Relaxed surfaces of NaCuSe2 (Cccm)

Miller indices refer to the conventional cell with roughly a = 10.3 Å, b = 5.8 Å, c = 5.7 Å. A slab's termination, or an adsorbate's site, needn't be the most stable one. Unless it was free, the lattice is the bulk crystal's, which may come from another functional.

A (201) slab (12 Cu, 12 Na and 24 Se atoms), relaxed in r2SCAN:
48
Lattice="8.1051 0 0 3.9516 10.8355 0 0 0 26.0325" pbc="T T F"
Se 6.751 0.285 7.918
Na 5.836 2.939 7.861
Se 4.826 5.602 7.878
Se 8.489 7.849 8.324
Se 2.314 2.361 8.413
Cu 6.83 6.303 8.643
Na 2.018 5.37 8.717
Cu 0.712 0.727 8.764
Na 7.907 10.657 8.811
Se 7.268 4.502 10.178
Cu 4.876 5.014 10.176
Se 5.209 9.713 10.205
Cu 10.905 10.337 10.152
Se 3.876 2.701 10.26
Se 9.891 8.121 10.29
Na 7.128 7.32 11.337
Na 1.1 1.898 11.364
Cu 3.11 4.282 11.898
Cu 9.094 9.675 11.947
Se 6.262 1.002 12.038
Se 4.168 6.47 12.022
Se 8.869 4.804 12.096
Se 6.744 10.305 12.058
Na 5.995 3.851 13.016
Na 3.918 9.269 13.016
Se 3.12 2.898 13.936
Se 7.822 1.232 14.01
Se 5.728 6.701 13.994
Se 9.197 8.233 13.974
Cu 8.879 3.421 14.135
Cu 6.847 8.863 14.085
Na 4.861 0.382 14.695
Na 2.784 5.805 14.668
Se 6.05 10.417 15.743
Se 8.113 5.002 15.773
Se 10.732 8.826 15.827
Cu 7.113 2.689 15.856
Se 4.721 3.201 15.855
Cu 5.037 8.201 15.88
Na 8.034 7.881 17.221
Na 1.866 2.333 17.316
Cu 3.172 6.976 17.269
Cu 5.16 1.4 17.389
Se 9.676 5.342 17.619
Se 7.453 10.69 17.708
Se 5.238 7.418 18.114
Se 7.164 2.101 18.154
Na 6.154 4.764 18.171

A (201) slab (12 Cu, 12 Na and 24 Se atoms), relaxed in r2SCAN:
48
Lattice="8.1051 0 0 3.9516 10.8355 0 0 0 26.0325" pbc="T T F"
Se 6.787 0.331 7.914
Na 5.897 2.992 7.882
Se 4.853 5.647 7.875
Se 8.534 7.934 8.26
Se 2.338 2.426 8.382
Cu 6.846 6.425 8.586
Na 2.029 5.431 8.684
Cu 0.742 0.795 8.762
Na 7.926 10.719 8.782
Se 7.301 4.6 10.116
Cu 10.946 10.345 10.132
Cu 4.904 5.003 10.161
Se 5.251 9.758 10.178
Se 3.868 2.731 10.253
Se 9.883 8.158 10.267
Na 1.165 1.87 11.422
Na 7.172 7.309 11.372
Cu 3.119 4.336 11.876
Cu 9.111 9.734 11.917
Se 6.314 1.03 12.013
Se 4.207 6.5 11.982
Se 8.863 4.746 12.112
Se 6.746 10.262 12.094
Na 5.995 3.851 13.016
Na 3.918 9.269 13.016
Se 3.127 2.957 13.92
Se 9.195 8.276 13.938
Se 5.676 6.673 14.019
Se 7.783 1.203 14.05
Cu 6.83 8.804 14.115
Cu 8.871 3.367 14.156
Na 2.719 5.833 14.61
Na 4.817 0.394 14.661
Se 8.122 4.972 15.779
Se 6.059 10.381 15.765
Cu 7.085 2.7 15.872
Se 4.688 3.102 15.917
Cu 4.995 8.193 15.901
Se 10.691 8.78 15.855
Na 1.855 2.272 17.348
Cu 3.143 6.908 17.271
Na 8.015 7.82 17.25
Cu 5.144 1.278 17.447
Se 9.652 5.277 17.65
Se 7.408 10.604 17.772
Se 5.203 7.372 18.119
Se 7.137 2.056 18.157
Na 6.092 4.711 18.15

A (221) slab (20 Cu, 20 Na and 40 Se atoms), relaxed in r2SCAN with the first 30 atoms held:
80
Lattice="11.4148 0 0 -2.7582 12.5476 0 0 0 26.2785" pbc="T T F"
Cu 0 1.32 11.42
Cu 5.707 1.32 11.42
Se 1.836 2.938 11.535
Se 7.543 2.938 11.535
Se -0.232 6.063 11.508
Se 5.476 6.063 11.508
Na 2.854 0 11.993
Na 8.561 0 11.993
Se 3.181 6.484 12.479
Se 8.888 6.484 12.479
Se 1.113 9.61 12.452
Se 6.821 9.61 12.452
Cu 2.949 11.228 12.566
Cu 8.657 11.228 12.566
Na 4.328 3.634 13.139
Na 10.036 3.634 13.139
Cu 2.949 8.588 13.712
Cu 8.657 8.588 13.712
Se 5.476 0.784 13.8
Se 11.183 0.784 13.8
Se -0.922 10.206 13.826
Se 4.785 10.206 13.826
Na 0.096 7.269 14.285
Na 5.803 7.269 14.285
Se 1.113 4.331 14.744
Se 6.821 4.331 14.744
Se 3.181 1.206 14.77
Se 8.888 1.206 14.77
Cu 2.949 5.949 14.858
Cu 8.657 5.949 14.858
Na 8.617 10.356 7.667
Se 3.956 7.65 7.823
Se 9.721 7.601 7.813
Se 0.473 4.34 7.929
Se 6.173 4.352 7.928
Na 8.987 4.845 8.385
Na 3.282 4.866 8.368
Cu -0.042 9.108 8.484
Cu 5.579 9.175 8.478
Na 7.085 1.627 8.628
Na 1.477 1.691 8.671
Cu 0.288 6.456 9.073
Cu 5.853 6.473 9.064
Se 7.613 8.127 9.144
Se 1.979 8.144 9.213
Se -0.283 11.333 9.169
Se 5.441 11.343 9.301
Se -2.554 11.801 10.147
Se 3.148 11.779 10.143
Se 3.885 2.447 10.198
Se 9.577 2.436 10.183
Cu 0.075 4.028 10.261
Cu 5.812 4.037 10.256
Na -1.485 8.842 10.928
Na 4.242 8.881 10.95
Na 1.656 10.935 15.329
Na 7.383 10.974 15.35
Cu 2.845 3.232 16.022
Cu 8.581 3.24 16.018
Se -0.921 4.833 16.095
Se 4.771 4.822 16.081
Se 2.75 8.037 16.136
Se 8.452 8.015 16.132
Se 0.457 8.474 16.977
Se 6.181 8.484 17.109
Se -1.715 11.689 17.135
Se 3.919 11.672 17.065
Cu 2.804 0.796 17.215
Cu 8.368 0.812 17.205
Na 7.179 5.578 17.608
Na 1.572 5.642 17.651
Cu 0.319 10.641 17.8
Cu 5.94 10.709 17.795
Na -0.33 2.423 17.893
Na 5.375 2.403 17.911
Se 8.183 2.929 18.35
Se 2.484 2.917 18.351
Se 1.942 12.166 18.456
Se 7.592 12.215 18.465
Na 8.697 9.46 18.611
